Relaxed structures: Fm-3m Pd(100) on Fm-3m TiC(100)

5 cells of Pd(100) on 4 of TiC(100), with [031] along [011]; the film is strained by −0.7% and −0.7% in the plane and +1.2% along its normal. The learned potential PET-MAD placed the film on the substrate, for up to three pairs of terminations. DFT then relaxed up to 6 Å on each side of the interface, with the rest of the substrate held and the rest of the film rigid, and the same atoms of each slab alone.

The interface (C24Pd30Ti24), relaxed in r2SCAN+rVV10:
78
Lattice="6.1178 0 0 0 6.1178 0 0 0 35.84" pbc="T T F"
C 3.058 0 6.558
C 6.117 0 6.558
C 3.058 3.059 6.558
C 6.117 3.059 6.558
Ti 1.528 1.53 6.658
Ti 4.587 1.53 6.658
Ti 1.528 4.589 6.658
Ti 4.587 4.589 6.658
Ti 3.058 0.002 8.747
Ti 6.117 0.002 8.747
C 1.528 1.529 8.731
C 4.587 1.529 8.731
Ti 3.058 3.061 8.747
Ti 6.117 3.061 8.747
C 1.528 4.588 8.731
C 4.587 4.588 8.731
Ti 1.528 1.532 10.892
Ti 4.587 1.532 10.892
C 0 3.058 10.884
C 3.059 3.058 10.884
Ti 1.528 4.591 10.892
Ti 4.587 4.591 10.892
C 0 6.117 10.884
C 3.059 6.117 10.884
Ti 3.058 0 13.041
Ti 6.117 0 13.043
Ti 3.058 3.059 13.046
Ti 6.117 3.059 13.041
C 1.53 1.529 13.059
C 4.588 1.531 13.059
C 1.528 4.588 13.059
C 4.586 4.59 13.059
C 3.058 0 15.204
C 6.117 0 15.212
Ti 1.535 1.525 15.189
Ti 4.591 1.536 15.189
C 3.058 3.059 15.21
C 6.116 3.059 15.204
Ti 1.524 4.581 15.189
Ti 4.58 4.592 15.189
Ti -0.001 -0.001 17.31
Ti 3.058 -0.001 17.276
Ti 3.057 3.058 17.309
Ti 6.116 3.058 17.276
C 1.551 1.513 17.404
C 4.603 1.552 17.404
C 1.512 4.564 17.406
C 4.564 4.604 17.405
Pd 2.255 1.288 19.418
Pd 4.818 2.256 19.418
Pd 1.288 3.849 19.419
Pd 3.847 4.818 19.419
Pd 6.11 6.11 19.792
Pd 4.215 0.614 21.541
Pd 0.613 1.887 21.541
Pd 3.051 3.051 21.47
Pd 5.489 4.215 21.541
Pd 1.887 5.49 21.541
Pd 2.433 1.225 23.506
Pd 4.878 2.433 23.506
Pd 1.225 3.669 23.506
Pd 3.669 4.878 23.506
Pd 6.11 6.11 23.478
Pd 4.274 0.604 25.466
Pd 0.604 1.827 25.466
Pd 3.051 3.051 25.466
Pd 5.498 4.274 25.466
Pd 1.827 5.498 25.466
Pd 2.438 1.214 27.422
Pd 4.885 2.438 27.422
Pd 1.215 3.661 27.422
Pd 3.662 4.885 27.422
Pd 6.109 6.108 27.422
Pd 4.272 0.602 29.364
Pd 0.602 1.826 29.364
Pd 3.049 3.049 29.364
Pd 5.496 4.273 29.364
Pd 1.825 5.496 29.364

The strained slab of Fm-3m Pd(100) alone (Pd30), relaxed in r2SCAN+rVV10:
30
Lattice="6.1178 0 0 0 6.1178 0 0 0 23.04" pbc="T T F"
Pd 2.431 1.211 6.646
Pd 4.882 2.432 6.647
Pd 1.21 3.662 6.647
Pd 3.66 4.882 6.647
Pd 6.103 6.106 6.645
Pd 4.269 0.599 8.59
Pd 0.599 1.823 8.59
Pd 3.046 3.046 8.588
Pd 5.493 4.269 8.59
Pd 1.823 5.493 8.59
Pd 2.433 1.21 10.545
Pd 4.88 2.433 10.545
Pd 1.211 3.658 10.545
Pd 3.658 4.881 10.545
Pd 6.105 6.105 10.544
Pd 4.27 0.598 12.497
Pd 0.599 1.821 12.497
Pd 3.046 3.045 12.497
Pd 5.493 4.269 12.497
Pd 1.822 5.492 12.497
Pd 2.433 1.208 14.452
Pd 4.881 2.432 14.452
Pd 1.21 3.655 14.452
Pd 3.657 4.879 14.452
Pd 6.104 6.103 14.452
Pd 4.267 0.596 16.395
Pd 0.597 1.82 16.395
Pd 3.044 3.044 16.395
Pd 5.491 4.267 16.395
Pd 1.82 5.491 16.395
